Relaxed structures from a DFT study of Sn(NMe2)4 adsorbed on bare RuAl(110)

They can include metastable forms and reference structures, such as a clean host or a free molecule. Learned potentials proposed many of the starting structures, and made any amorphous part.

A slab (Al32C8H24N4Ru32Sn), relaxed in r2SCAN+rVV10 with the first 32 atoms held:
101
Lattice="11.9071 0 0 -5.9535 8.4196 0 0 0 30" pbc="T T F"
Al 1.488 0 5
Al 4.465 0 5
Al 7.442 0 5
Al 10.419 0 5
Ru 0 2.105 5
Ru 2.977 2.105 5
Ru 5.954 2.105 5
Ru 8.93 2.105 5
Al -1.488 4.21 5
Al 1.488 4.21 5
Al 4.465 4.21 5
Al 7.442 4.21 5
Ru -2.977 6.315 5
Ru 0 6.315 5
Ru 2.977 6.315 5
Ru 5.954 6.315 5
Ru 0 0 7.105
Ru 2.977 0 7.105
Ru 5.954 0 7.105
Ru 8.93 0 7.105
Al -1.488 2.105 7.105
Al 1.488 2.105 7.105
Al 4.465 2.105 7.105
Al 7.442 2.105 7.105
Ru -2.977 4.21 7.105
Ru 0 4.21 7.105
Ru 2.977 4.21 7.105
Ru 5.954 4.21 7.105
Al -4.465 6.315 7.105
Al -1.488 6.315 7.105
Al 1.488 6.315 7.105
Al 4.465 6.315 7.105
Al 1.489 0.007 9.212
Al 4.458 0.005 9.244
Al 10.423 0 9.197
Ru -0.018 2.123 9.173
Ru 2.977 2.105 9.199
Ru 5.972 2.088 9.173
Ru 8.93 2.106 9.178
Al -1.5 4.216 9.204
Al 1.495 4.205 9.244
Al 4.464 4.204 9.214
Al 7.436 4.211 9.198
Ru -2.993 6.331 9.184
Ru 0 6.315 9.175
Ru 2.992 6.3 9.184
Ru 5.953 6.315 9.207
Al 1.5 8.415 9.205
Al 1.438 2.042 11.154
Al 4.516 2.17 11.154
Al -1.514 6.272 11.181
Al 1.512 6.359 11.181
Ru 8.96 0.019 11.294
Al -1.486 2.11 11.26
Al 7.439 2.1 11.26
Ru -0.011 4.22 11.344
Ru 5.964 4.247 11.307
Ru 8.901 4.191 11.293
Al -4.432 6.348 11.291
Al 4.431 6.281 11.291
Ru 0.009 8.41 11.345
Ru 5.943 8.382 11.304
Ru 3.081 0.035 11.531
Ru 2.869 4.175 11.533
H 0.211 5.137 13.02
H -0.219 7.498 13.023
H 0.471 0.301 13.596
H 5.607 0.823 13.628
Sn 2.977 2.115 13.599
H 0.344 3.391 13.621
H 5.478 3.933 13.599
N 2.198 4.409 13.553
N -2.204 8.233 13.551
C 0.772 4.396 13.721
C -0.779 8.24 13.723
H -2.507 6.209 14.108
H 2.491 6.436 14.103
H 3.905 5.393 14.28
H -3.919 7.259 14.275
C 2.824 5.425 14.39
C -2.839 7.223 14.389
H -0.572 1.449 14.472
H 6.528 2.784 14.464
C 0.329 0.817 14.566
C 5.625 3.413 14.565
H 0.454 4.781 14.699
H -0.467 7.85 14.701
N 1.505 1.564 14.928
N 4.452 2.66 14.927
H 0.104 0.039 15.311
H 5.85 4.189 15.313
H 2.577 5.264 15.449
H -2.595 7.387 15.448
H 5.579 1.267 16.075
C 4.661 1.875 16.123
C 1.301 2.343 16.128
H 0.387 2.957 16.084
H 3.818 1.205 16.3
H 2.149 3.006 16.31
H 1.196 1.684 17.004
H 4.761 2.529 17.003

A slab (Al32C8H24N4Ru32Sn), relaxed in r2SCAN+rVV10 with the first 32 atoms held:
101
Lattice="11.9071 0 0 -5.9535 8.4196 0 0 0 30" pbc="T T F"
Al 1.488 0 5
Al 4.465 0 5
Al 7.442 0 5
Al 10.419 0 5
Ru 0 2.105 5
Ru 2.977 2.105 5
Ru 5.954 2.105 5
Ru 8.93 2.105 5
Al -1.488 4.21 5
Al 1.488 4.21 5
Al 4.465 4.21 5
Al 7.442 4.21 5
Ru -2.977 6.315 5
Ru 0 6.315 5
Ru 2.977 6.315 5
Ru 5.954 6.315 5
Ru 0 0 7.105
Ru 2.977 0 7.105
Ru 5.954 0 7.105
Ru 8.93 0 7.105
Al -1.488 2.105 7.105
Al 1.488 2.105 7.105
Al 4.465 2.105 7.105
Al 7.442 2.105 7.105
Ru -2.977 4.21 7.105
Ru 0 4.21 7.105
Ru 2.977 4.21 7.105
Ru 5.954 4.21 7.105
Al -4.465 6.315 7.105
Al -1.488 6.315 7.105
Al 1.488 6.315 7.105
Al 4.465 6.315 7.105
Al 1.472 4.209 9.148
Al 4.473 0.003 9.182
Al 7.414 0.013 9.155
Al 10.396 0.002 9.166
Ru 0.011 2.08 9.167
Ru 2.98 2.115 9.195
Ru 5.941 2.142 9.188
Ru 8.925 2.111 9.207
Al -1.475 4.204 9.171
Al 4.446 4.232 9.155
Al 7.457 4.222 9.227
Ru -2.988 6.303 9.234
Ru 0.018 6.311 9.169
Al -4.427 8.418 9.177
Ru 2.97 6.319 9.261
Ru 5.968 6.342 9.297
Ru 8.837 0.201 11.222
Ru 2.889 4.027 11.214
Ru 0.044 4.161 11.246
Al -1.404 6.321 11.2
Ru 5.948 8.2 11.247
Ru 3.03 0.019 11.279
Ru 5.961 0.022 11.263
Al -1.368 2.006 11.257
Al 1.426 1.953 11.261
Al 4.515 2.125 11.303
Al 7.309 2.264 11.291
Ru -2.828 4.071 11.313
Ru 5.84 4.387 11.324
Al 1.469 6.314 11.331
Al 4.166 6.326 11.533
Al -4.224 6.225 11.574
H -2.089 4.66 13.031
N 2.675 6.296 12.954
H 8.813 0.015 13.234
H 2.743 4.181 13.333
H 5.934 8.133 13.403
N -3.795 5.912 13.564
C 2.464 7.518 13.743
H 8.366 3.794 13.776
C -2.967 4.724 13.772
C 2.507 5.138 13.843
Sn 6.008 5.114 13.826
H -3.663 7.985 13.932
H 1.404 7.688 13.969
H 1.475 5.059 14.209
H -2.171 7.095 14.233
H 5.272 2.21 14.343
C -3.262 7.048 14.328
C 5.646 8.111 14.484
H 10.711 0.333 14.586
H -2.422 4.764 14.721
H 3.187 5.209 14.702
H 3.034 7.462 14.674
H 6.901 1.864 14.947
N 5.411 6.766 14.922
H 0.516 0.19 15.019
C 5.954 2.388 15.179
N 6.13 3.803 15.407
H -3.514 6.981 15.395
H 5.528 1.904 16.069
C 4.997 6.704 16.303
H 8.013 3.565 16.37
C 7.041 4.071 16.497
H 4.087 7.302 16.482
H 7.23 5.142 16.593
H 4.785 5.672 16.59
H 5.765 7.096 16.991
H 6.623 3.721 17.453

A slab (Al32C8H24N4Ru32Sn), relaxed in r2SCAN+rVV10 with the first 32 atoms held:
101
Lattice="11.9071 0 0 -5.9535 8.4196 0 0 0 30" pbc="T T F"
Al 1.488 0 5
Al 4.465 0 5
Al 7.442 0 5
Al 10.419 0 5
Ru 0 2.105 5
Ru 2.977 2.105 5
Ru 5.954 2.105 5
Ru 8.93 2.105 5
Al -1.488 4.21 5
Al 1.488 4.21 5
Al 4.465 4.21 5
Al 7.442 4.21 5
Ru -2.977 6.315 5
Ru 0 6.315 5
Ru 2.977 6.315 5
Ru 5.954 6.315 5
Ru 0 0 7.105
Ru 2.977 0 7.105
Ru 5.954 0 7.105
Ru 8.93 0 7.105
Al -1.488 2.105 7.105
Al 1.488 2.105 7.105
Al 4.465 2.105 7.105
Al 7.442 2.105 7.105
Ru -2.977 4.21 7.105
Ru 0 4.21 7.105
Ru 2.977 4.21 7.105
Ru 5.954 4.21 7.105
Al -4.465 6.315 7.105
Al -1.488 6.315 7.105
Al 1.488 6.315 7.105
Al 4.465 6.315 7.105
Al 1.475 0.004 9.18
Al 4.482 0.003 9.195
Ru -0.005 2.119 9.183
Ru 2.971 2.11 9.183
Ru 5.96 2.115 9.188
Ru 8.937 2.107 9.194
Al -1.507 4.214 9.204
Al 1.503 4.212 9.229
Al 4.434 4.212 9.231
Al 7.471 4.209 9.195
Ru -2.978 6.314 9.201
Ru -0.006 6.307 9.192
Ru 2.974 6.313 9.196
Ru 5.963 6.303 9.195
Al 1.47 8.417 9.192
Al 4.48 8.416 9.183
Al 4.451 2.114 11.227
Al 7.453 2.128 11.246
Ru 2.954 0.007 11.254
Ru 5.96 0.001 11.328
Al 1.476 2.124 11.253
Al 10.424 2.085 11.263
Ru -0.042 4.209 11.265
Ru 5.961 4.197 11.303
Al -1.495 6.331 11.259
Al 1.473 6.302 11.269
Al 4.477 6.292 11.254
Al 7.445 6.288 11.284
Ru -5.945 8.415 11.288
Ru 2.981 8.414 11.251
Ru 2.941 4.218 11.508
Ru -2.944 4.203 11.691
H 6.228 0.927 13.34
N -2.833 4.207 13.599
N 3.017 4.271 13.703
Sn 5.241 3.868 13.754
H 8.924 2.117 13.862
H -2.754 6.298 13.871
H 3.285 6.364 13.927
H 2.493 2.248 14.033
H 1.127 3.383 14.03
H 5.63 6.863 14.04
H 1.628 5.797 14.177
H 4.969 0.072 14.286
C 2.176 3.248 14.333
C 2.688 5.55 14.341
C 5.765 0.831 14.351
C 9.045 3.026 14.447
C -2.588 5.377 14.427
N 5.278 2.098 14.823
H -1.549 5.367 14.789
H 6.564 0.423 14.992
H -1.93 2.954 15.028
C 5.815 6.587 15.086
H 8.211 3.104 15.159
N 5.784 5.159 15.266
H -3.252 5.361 15.299
H 2.226 3.321 15.428
H 2.871 5.501 15.424
H 6.798 7.007 15.358
H 5.06 7.108 15.699
H 3.707 1.258 15.978
C 4.567 1.942 16.073
H 4.192 2.902 16.433
H 6.379 3.675 16.619
C 6.22 4.753 16.576
H 5.221 1.53 16.857
H 7.169 5.243 16.85
H 5.496 5.019 17.366

A slab (Al32C8H24N4Ru32Sn), relaxed in r2SCAN+rVV10 with the first 32 atoms held:
101
Lattice="11.9071 0 0 -5.9535 8.4196 0 0 0 30" pbc="T T F"
Al 1.488 0 5
Al 4.465 0 5
Al 7.442 0 5
Al 10.419 0 5
Ru 0 2.105 5
Ru 2.977 2.105 5
Ru 5.954 2.105 5
Ru 8.93 2.105 5
Al -1.488 4.21 5
Al 1.488 4.21 5
Al 4.465 4.21 5
Al 7.442 4.21 5
Ru -2.977 6.315 5
Ru 0 6.315 5
Ru 2.977 6.315 5
Ru 5.954 6.315 5
Ru 0 0 7.105
Ru 2.977 0 7.105
Ru 5.954 0 7.105
Ru 8.93 0 7.105
Al -1.488 2.105 7.105
Al 1.488 2.105 7.105
Al 4.465 2.105 7.105
Al 7.442 2.105 7.105
Ru -2.977 4.21 7.105
Ru 0 4.21 7.105
Ru 2.977 4.21 7.105
Ru 5.954 4.21 7.105
Al -4.465 6.315 7.105
Al -1.488 6.315 7.105
Al 1.488 6.315 7.105
Al 4.465 6.315 7.105
Al 1.494 0 9.176
Al 10.44 0.009 9.166
Ru 0.004 2.111 9.172
Ru 2.988 2.11 9.182
Ru 5.989 2.1 9.24
Ru 8.897 2.103 9.223
Al -1.505 4.2 9.198
Al 1.489 4.206 9.188
Al 4.489 4.192 9.221
Al 7.424 4.215 9.221
Ru -2.975 6.307 9.179
Ru -0.008 6.297 9.181
Ru 2.999 6.301 9.21
Ru 5.932 6.317 9.221
Al -1.486 8.417 9.18
Al 1.465 8.396 9.16
Ru 8.916 0.037 11.243
Al -1.503 2.137 11.223
Al 1.514 6.311 11.239
Al -4.457 6.357 11.22
Ru 2.976 0.006 11.267
Ru 0.033 0.088 11.275
Al 1.503 2.13 11.259
Al 4.48 2.063 11.254
Ru 2.968 4.14 11.29
Ru -0.004 4.218 11.271
Ru -2.992 4.265 11.313
Al -1.497 6.312 11.274
Ru -0.006 8.387 11.28
Ru 5.851 4.282 11.41
Al 4.451 6.453 11.393
Al 7.377 2.147 11.54
H 2.792 4.826 13.01
N 4.91 5.465 13.021
H 9.354 3.534 13.207
N 7.604 2.352 13.567
Sn 8.779 0.398 13.747
H -0.097 0.634 13.675
C 3.744 4.854 13.651
H 6.583 6.607 13.655
H -0.003 7.878 13.7
H 7.899 4.445 13.799
C 8.452 3.507 13.883
H 3.928 3.864 14.074
C 5.728 6.074 14.081
H 5.747 1.559 14.185
H 5.88 3.313 14.312
C 6.424 2.374 14.441
H 3.361 5.506 14.449
H 0.318 6.311 14.448
H -0.013 2.169 14.546
H 5.131 6.801 14.649
C 0.305 7.399 14.648
C -0.285 1.104 14.657
H 6.106 5.326 14.787
H 8.885 3.452 14.888
N 10.261 0.906 15.072
N 1.57 7.904 15.108
H 0.425 0.651 15.367
H -0.501 7.592 15.373
H 6.707 2.271 15.495
H 2.004 6.08 16.105
C 2.066 7.173 16.251
C 9.984 1.49 16.364
H -1.648 2.557 16.406
H 3.108 7.427 16.452
H 8.922 1.406 16.608
H 10.55 0.987 17.164
H 1.48 7.401 17.155

A slab (Al32C8H24N4Ru32Sn), relaxed in r2SCAN+rVV10 with the first 32 atoms held:
101
Lattice="11.9071 0 0 -5.9535 8.4196 0 0 0 30" pbc="T T F"
Al 1.488 0 5
Al 4.465 0 5
Al 7.442 0 5
Al 10.419 0 5
Ru 0 2.105 5
Ru 2.977 2.105 5
Ru 5.954 2.105 5
Ru 8.93 2.105 5
Al -1.488 4.21 5
Al 1.488 4.21 5
Al 4.465 4.21 5
Al 7.442 4.21 5
Ru -2.977 6.315 5
Ru 0 6.315 5
Ru 2.977 6.315 5
Ru 5.954 6.315 5
Ru 0 0 7.105
Ru 2.977 0 7.105
Ru 5.954 0 7.105
Ru 8.93 0 7.105
Al -1.488 2.105 7.105
Al 1.488 2.105 7.105
Al 4.465 2.105 7.105
Al 7.442 2.105 7.105
Ru -2.977 4.21 7.105
Ru 0 4.21 7.105
Ru 2.977 4.21 7.105
Ru 5.954 4.21 7.105
Al -4.465 6.315 7.105
Al -1.488 6.315 7.105
Al 1.488 6.315 7.105
Al 4.465 6.315 7.105
Al 1.441 4.189 9.146
Al -1.503 8.415 9.146
Al 10.444 0.007 9.173
Ru 0.003 2.093 9.183
Ru 2.975 2.112 9.161
Ru 5.972 2.089 9.215
Ru 8.908 2.112 9.211
Al -1.493 4.21 9.191
Al 4.538 4.188 9.159
Al 7.429 4.224 9.227
Ru -2.977 6.311 9.163
Ru 0.028 6.315 9.222
Ru 5.916 6.318 9.238
Al -4.46 8.415 9.179
Al 1.47 8.414 9.161
Ru 2.976 6.273 9.357
Ru 3.004 4.354 11.145
Al 4.409 2.186 11.205
Al -1.512 6.265 11.228
Al -4.447 6.364 11.203
Ru -0.11 8.405 11.231
Ru 2.963 8.351 11.235
Ru 3.024 0.024 11.261
Ru 0.067 0.113 11.283
Al 10.36 2.088 11.266
Al 1.564 2.168 11.263
Ru 0.006 4.154 11.263
Ru -2.975 4.28 11.317
Al 7.461 1.98 11.382
Ru 6.034 4.164 11.404
Al 1.356 6.314 11.631
Al 4.653 6.338 11.629
N 6.956 2.947 13.015
H 9.06 3.62 13.051
H 11.833 0.01 13.402
H 5.34 1.713 13.592
C 8.086 3.604 13.661
N 1.322 6.345 13.749
N 4.797 6.6 13.674
H -0.096 7.915 13.724
Sn 2.946 7.864 13.713
H 2.282 4.472 13.871
C 6.152 2.286 14.049
H 7.869 4.605 14.038
H 6.855 7.041 13.976
H 0.543 4.425 14.121
H -0.766 6.326 14.098
C 5.874 7.521 14.051
H 4.213 4.657 14.232
C 1.451 5.009 14.335
C 0.101 6.978 14.265
H 8.453 2.993 14.498
H 6.779 1.588 14.626
C 4.838 5.469 14.6
H 5.86 5.088 14.68
H 5.71 2.997 14.753
H 5.743 7.887 15.079
H 10.245 1.654 15.194
H 0.165 7.201 15.337
H 1.593 5.032 15.423
H 4.511 5.769 15.606
N 3.164 8.372 15.693
C 9.716 1.217 16.047
H 8.978 1.958 16.4
H 2.032 6.81 16.512
C 2.42 7.792 16.783
H 10.45 1.088 16.857
H 1.569 8.416 17.107
H 3.069 7.657 17.661

The free adsorbate (C8H24N4Sn), relaxed in r2SCAN+rVV10:
37
C8H24N4Sn
Sn 0 0 -0.004
C -1.147 1.433 -2.373
N -0.225 1.583 -1.262
C -0.286 2.912 -0.683
H -0.863 2.106 -3.192
H -2.188 1.671 -2.102
H -1.124 0.411 -2.756
H 0.374 2.986 0.183
H -1.301 3.197 -0.361
H 0.04 3.658 -1.42
C 0.284 -2.912 -0.687
N 0.222 -1.582 -1.264
C 1.143 -1.431 -2.376
H -0.375 -2.987 0.18
H 1.299 -3.197 -0.366
H -0.043 -3.657 -1.424
H 0.858 -2.103 -3.195
H 1.12 -0.409 -2.758
H 2.185 -1.67 -2.106
C -1.814 0.282 2.377
N -1.488 -0.577 1.255
C -2.665 -1.205 0.687
H -2.23 -0.313 3.2
H -0.92 0.788 2.748
H -2.56 1.053 2.125
H -3.436 -0.479 0.383
H -3.127 -1.877 1.423
H -2.401 -1.8 -0.189
C 2.666 1.205 0.681
N 1.49 0.576 1.251
C 1.819 -0.284 2.372
H 2.399 1.8 -0.194
H 3.436 0.479 0.374
H 3.13 1.877 1.416
H 0.927 -0.79 2.746
H 2.238 0.312 3.195
H 2.565 -1.054 2.118

A slab (Al32C8H24N4Ru32Sn), relaxed in rev-vdW-DF2 with the first 32 atoms held:
101
Lattice="11.9714 0 0 -5.9857 8.465 0 0 0 30.162" pbc="T T F"
Al 1.496 0 5.027
Al 4.489 0 5.027
Al 7.482 0 5.027
Al 10.475 0 5.027
Ru 0 2.116 5.027
Ru 2.993 2.116 5.027
Ru 5.986 2.116 5.027
Ru 8.978 2.116 5.027
Al -1.496 4.233 5.027
Al 1.496 4.233 5.027
Al 4.489 4.233 5.027
Al 7.482 4.233 5.027
Ru -2.993 6.349 5.027
Ru 0 6.349 5.027
Ru 2.993 6.349 5.027
Ru 5.986 6.349 5.027
Ru 0 0 7.143
Ru 2.993 0 7.143
Ru 5.986 0 7.143
Ru 8.978 0 7.143
Al -1.496 2.116 7.143
Al 1.496 2.116 7.143
Al 4.489 2.116 7.143
Al 7.482 2.116 7.143
Ru -2.993 4.233 7.143
Ru 0 4.233 7.143
Ru 2.993 4.233 7.143
Ru 5.986 4.233 7.143
Al -4.489 6.349 7.143
Al -1.496 6.349 7.143
Al 1.496 6.349 7.143
Al 4.489 6.349 7.143
Al 10.481 0.001 9.235
Ru -0.02 2.137 9.222
Ru 6.006 2.097 9.221
Ru 8.979 2.116 9.228
Al -1.506 4.239 9.247
Al 7.476 4.232 9.236
Ru 0 6.349 9.22
Ru 3.011 6.333 9.232
Ru -3.011 6.365 9.232
Al 1.507 8.46 9.247
Al 1.501 0.008 9.259
Al 4.478 0.004 9.289
Ru 2.992 2.115 9.257
Al 1.508 4.228 9.289
Al 4.483 4.224 9.263
Ru 5.985 6.348 9.254
Al 1.441 2.049 11.231
Al 4.545 2.183 11.225
Al 1.523 6.398 11.249
Ru 9.018 0.02 11.334
Al -1.493 2.128 11.348
Al 7.482 2.106 11.344
Ru 8.942 4.215 11.332
Ru 6.007 4.269 11.347
Al -1.522 6.302 11.251
Ru 5.966 8.428 11.342
Ru -0.012 4.244 11.383
Al 4.458 6.307 11.369
Al -4.458 6.39 11.371
Ru 0.013 8.456 11.382
Ru 3.103 0.024 11.59
Ru 2.88 4.205 11.592
H 0.197 5.175 13.075
H -0.204 7.552 13.082
N 2.214 4.506 13.612
N -2.214 8.251 13.602
H 0.506 0.356 13.729
H 5.616 0.839 13.693
Sn 3.011 2.177 13.684
H 0.379 3.441 13.723
H 5.538 3.954 13.669
C 0.787 4.464 13.797
C -0.788 8.286 13.788
H 2.535 6.552 14.128
H -2.52 6.221 14.178
H 3.939 5.478 14.342
H -3.938 7.284 14.34
C 2.848 5.53 14.439
C -2.849 7.248 14.453
H -0.538 1.493 14.637
H 6.592 2.82 14.575
C 0.379 0.864 14.711
C 5.68 3.453 14.656
H 0.468 4.869 14.777
H -0.471 7.898 14.775
N 4.505 2.703 15.031
N 1.556 1.624 15.061
H 5.901 4.254 15.393
H 0.172 0.076 15.465
H 2.583 5.394 15.505
H -2.6 7.42 15.518
H 5.638 1.286 16.163
C 4.719 1.908 16.223
H 0.44 3.047 16.205
C 1.36 2.425 16.253
H 3.864 1.242 16.409
H 2.217 3.092 16.423
H 1.256 1.773 17.145
H 4.837 2.563 17.111

A slab (Al32C8H24N4Ru32Sn), relaxed in vdW-DF2 with the first 32 atoms held:
101
Lattice="12.2309 0 0 -6.1155 8.6486 0 0 0 30.816" pbc="T T F"
Al 1.528 0 5.136
Al 4.586 0 5.136
Al 7.644 0 5.136
Al 10.702 0 5.136
Ru 0 2.162 5.136
Ru 3.058 2.162 5.136
Ru 6.116 2.162 5.136
Ru 9.173 2.162 5.136
Al -1.529 4.324 5.136
Al 1.529 4.324 5.136
Al 4.586 4.324 5.136
Al 7.644 4.324 5.136
Ru -3.058 6.487 5.136
Ru 0 6.487 5.136
Ru 3.058 6.487 5.136
Ru 6.116 6.487 5.136
Ru 0 0 7.298
Ru 3.058 0 7.298
Ru 6.116 0 7.298
Ru 9.173 0 7.298
Al -1.528 2.162 7.298
Al 1.529 2.162 7.298
Al 4.586 2.162 7.298
Al 7.644 2.162 7.298
Ru -3.058 4.324 7.298
Ru 0 4.324 7.298
Ru 3.058 4.324 7.298
Ru 6.116 4.324 7.298
Al -4.586 6.487 7.298
Al -1.528 6.487 7.298
Al 1.529 6.487 7.298
Al 4.586 6.487 7.298
Al 10.676 0.005 9.448
Ru 0.008 2.148 9.434
Ru 6.114 2.156 9.45
Ru 9.172 2.172 9.437
Al -1.512 4.322 9.419
Al 1.52 4.325 9.433
Al 7.626 4.324 9.431
Ru -3.054 6.492 9.444
Ru -0.006 6.498 9.425
Ru 3.055 6.481 9.426
Ru 6.115 6.497 9.424
Al 1.573 0.002 9.47
Al 4.555 0.004 9.458
Al 7.66 0.006 9.452
Ru 3.065 2.161 9.455
Al 4.599 4.323 9.475
Ru -3.034 4.297 11.545
Al 4.58 6.45 11.544
Al 1.513 6.522 11.545
Al 7.647 6.453 11.543
Ru 6.11 8.633 11.536
Ru 6.097 0.016 11.56
Al 7.651 2.138 11.618
Al 10.713 2.136 11.592
Al 1.554 2.16 11.566
Al 4.542 2.197 11.609
Ru -0.013 4.318 11.584
Ru 6.16 4.309 11.64
Al -1.523 6.482 11.561
Ru 9.183 0.001 11.663
Ru 2.996 4.358 11.67
Ru -3.091 8.611 11.899
H 3.264 8.103 13.681
H 6.127 4.472 13.811
N -3.319 8.48 13.886
H 0.705 0.216 13.958
H 0.016 3.448 14.237
Sn 2.88 4.662 14.372
H 0.856 7.504 14.363
H -1.296 8.067 14.351
C 1.547 0.053 14.638
H 5.148 2.16 14.616
H 4.546 7.507 14.793
C 3.49 7.775 14.785
C -2.279 7.975 14.803
C 5.915 4.734 14.915
H 5.857 5.823 14.956
H -2.46 6.914 15.04
N 2.649 6.717 15.229
H 1.646 0.943 15.277
C 0.143 3.494 15.326
C 1.258 7.156 15.34
H -4.796 7.835 15.278
H 9.458 0.052 15.356
N 4.724 4.113 15.426
H 6.813 4.401 15.45
C 4.902 2.662 15.572
H -0.279 2.567 15.745
N 1.558 3.629 15.68
H -0.484 4.327 15.695
H 0.621 6.349 15.701
H -2.293 8.533 15.748
H 3.991 2.211 15.967
H 1.175 8.005 16.032
H 5.729 2.453 16.265
C 1.737 3.829 17.129
H 2.793 3.96 17.367
H 1.19 4.708 17.511
H 1.363 2.952 17.677

A slab (Al32C8H24N4Ru32Sn), relaxed in rev-vdW-DF2 with the first 32 atoms held:
101
Lattice="11.9714 0 0 -5.9857 8.465 0 0 0 30.162" pbc="T T F"
Al 1.496 0 5.027
Al 4.489 0 5.027
Al 7.482 0 5.027
Al 10.475 0 5.027
Ru 0 2.116 5.027
Ru 2.993 2.116 5.027
Ru 5.986 2.116 5.027
Ru 8.978 2.116 5.027
Al -1.496 4.233 5.027
Al 1.496 4.233 5.027
Al 4.489 4.233 5.027
Al 7.482 4.233 5.027
Ru -2.993 6.349 5.027
Ru 0 6.349 5.027
Ru 2.993 6.349 5.027
Ru 5.986 6.349 5.027
Ru 0 0 7.143
Ru 2.993 0 7.143
Ru 5.986 0 7.143
Ru 8.978 0 7.143
Al -1.496 2.116 7.143
Al 1.496 2.116 7.143
Al 4.489 2.116 7.143
Al 7.482 2.116 7.143
Ru -2.993 4.233 7.143
Ru 0 4.233 7.143
Ru 2.993 4.233 7.143
Ru 5.986 4.233 7.143
Al -4.489 6.349 7.143
Al -1.496 6.349 7.143
Al 1.496 6.349 7.143
Al 4.489 6.349 7.143
Al 10.489 0.007 9.218
Ru 0.005 2.121 9.219
Ru 3.002 2.122 9.232
Al -1.513 4.22 9.236
Al 1.496 4.231 9.227
Ru -2.99 6.338 9.229
Ru -0.01 6.333 9.23
Al 1.482 8.442 9.206
Al -4.482 8.462 9.216
Al -1.495 8.464 9.223
Ru 6.02 2.112 9.293
Ru 8.945 2.113 9.273
Al 4.512 4.214 9.253
Al 7.462 4.232 9.269
Ru 3.017 6.335 9.26
Ru 5.965 6.35 9.27
Ru 2.986 0 11.31
Ru 8.959 0.033 11.308
Ru 0.044 0.077 11.314
Al -1.507 2.135 11.299
Al 1.507 2.141 11.342
Al 4.501 2.066 11.342
Ru -0.01 4.242 11.312
Ru 2.984 4.162 11.319
Ru -2.993 4.28 11.349
Al 1.521 6.343 11.318
Al -4.483 6.371 11.303
Ru 0.002 8.44 11.314
Ru 5.867 4.291 11.436
Al -1.5 6.358 11.364
Al 4.478 6.49 11.485
Al 7.418 2.169 11.656
H 2.845 4.793 13.094
N 4.957 5.471 13.102
H 9.404 3.527 13.35
H -0.054 0.597 13.679
N 7.668 2.316 13.692
C 3.792 4.855 13.745
H 6.657 6.592 13.731
Sn 8.885 0.354 13.845
H 7.935 4.42 13.928
H 0.089 7.79 13.851
C 8.501 3.481 14.027
H 3.991 3.864 14.179
C 5.796 6.058 14.164
H 5.809 1.473 14.261
H 0.047 2.157 14.536
H 5.92 3.234 14.464
H 3.402 5.516 14.544
C 6.48 2.291 14.559
H 0.435 6.235 14.646
C -0.211 1.081 14.672
H 5.209 6.788 14.755
C 0.413 7.338 14.813
H 6.177 5.29 14.858
N 10.417 0.871 15.144
H 8.914 3.433 15.051
N 1.684 7.867 15.243
H 0.54 0.643 15.363
H 6.757 2.146 15.619
H -0.39 7.543 15.552
H 2.167 6.07 16.285
C 10.176 1.482 16.435
H -1.54 2.565 16.442
C 2.211 7.176 16.401
H 3.258 7.455 16.584
H 9.12 1.382 16.728
H 10.792 1.008 17.227
H 1.628 7.419 17.313

A slab (Al32C8H24N4Ru32Sn), relaxed in vdW-DF2 with the first 32 atoms held:
101
Lattice="12.2309 0 0 -6.1155 8.6486 0 0 0 30.816" pbc="T T F"
Al 1.528 0 5.136
Al 4.586 0 5.136
Al 7.644 0 5.136
Al 10.702 0 5.136
Ru 0 2.162 5.136
Ru 3.058 2.162 5.136
Ru 6.116 2.162 5.136
Ru 9.173 2.162 5.136
Al -1.529 4.324 5.136
Al 1.529 4.324 5.136
Al 4.586 4.324 5.136
Al 7.644 4.324 5.136
Ru -3.058 6.487 5.136
Ru 0 6.487 5.136
Ru 3.058 6.487 5.136
Ru 6.116 6.487 5.136
Ru 0 0 7.298
Ru 3.058 0 7.298
Ru 6.116 0 7.298
Ru 9.173 0 7.298
Al -1.528 2.162 7.298
Al 1.529 2.162 7.298
Al 4.586 2.162 7.298
Al 7.644 2.162 7.298
Ru -3.058 4.324 7.298
Ru 0 4.324 7.298
Ru 3.058 4.324 7.298
Ru 6.116 4.324 7.298
Al -4.586 6.487 7.298
Al -1.528 6.487 7.298
Al 1.529 6.487 7.298
Al 4.586 6.487 7.298
Al 4.58 0.003 9.415
Al 10.686 0.007 9.44
Ru -0.003 2.158 9.414
Ru 3.063 2.168 9.421
Al -1.529 4.312 9.414
Al 1.509 4.323 9.416
Al 4.625 4.298 9.443
Al 7.608 4.326 9.448
Ru -3.052 6.481 9.41
Ru -0.01 6.484 9.423
Al -4.578 8.644 9.409
Al 1.546 8.621 9.418
Ru 6.161 2.148 9.499
Ru 9.14 2.164 9.476
Ru 3.089 6.465 9.476
Ru 6.087 6.494 9.479
Ru 6.118 0.016 11.54
Ru 0.058 0.065 11.544
Ru -3.055 4.338 11.53
Ru 3.025 4.26 11.511
Al -4.555 6.48 11.524
Ru 3.045 0 11.561
Al 4.59 2.127 11.582
Al 1.528 2.19 11.578
Al 10.69 2.157 11.564
Ru -0.038 4.332 11.568
Al -1.534 6.507 11.597
Al 1.528 6.486 11.554
Ru 9.138 0.031 11.653
Ru 6.013 4.352 11.684
Al 4.585 6.633 11.817
Al 7.594 2.246 12.15
N 5.082 5.626 13.447
H 3.171 4.58 13.553
H 6.812 6.762 14.012
H -0.149 0.637 14.234
N 7.788 2.25 14.206
C 3.966 4.995 14.204
Sn 9.01 0.197 14.319
H 9.662 3.283 14.324
H -0.04 7.926 14.402
H 8.248 4.325 14.531
C 6.004 6.196 14.477
H 5.826 1.494 14.569
C 8.66 3.337 14.758
H 4.312 4.17 14.833
H 3.468 5.732 14.844
C 6.529 2.204 15.006
H 6.05 3.185 15.024
H 0.365 6.298 14.968
H 6.447 5.403 15.087
H 5.458 6.873 15.146
C -0.349 1.052 15.23
H -0.213 2.147 15.159
C 0.325 7.364 15.267
N 10.553 0.668 15.701
N 1.616 7.875 15.731
H 8.752 3.246 15.844
H 0.432 0.669 15.906
H 6.734 1.896 16.037
H -0.434 7.45 16.06
H 2.116 5.978 16.604
C 2.147 7.058 16.831
C 10.271 1.214 17.035
H 10.444 2.303 17.083
H 3.179 7.325 17.055
H 9.237 1.024 17.325
H 1.547 7.208 17.741
H 10.926 0.753 17.791
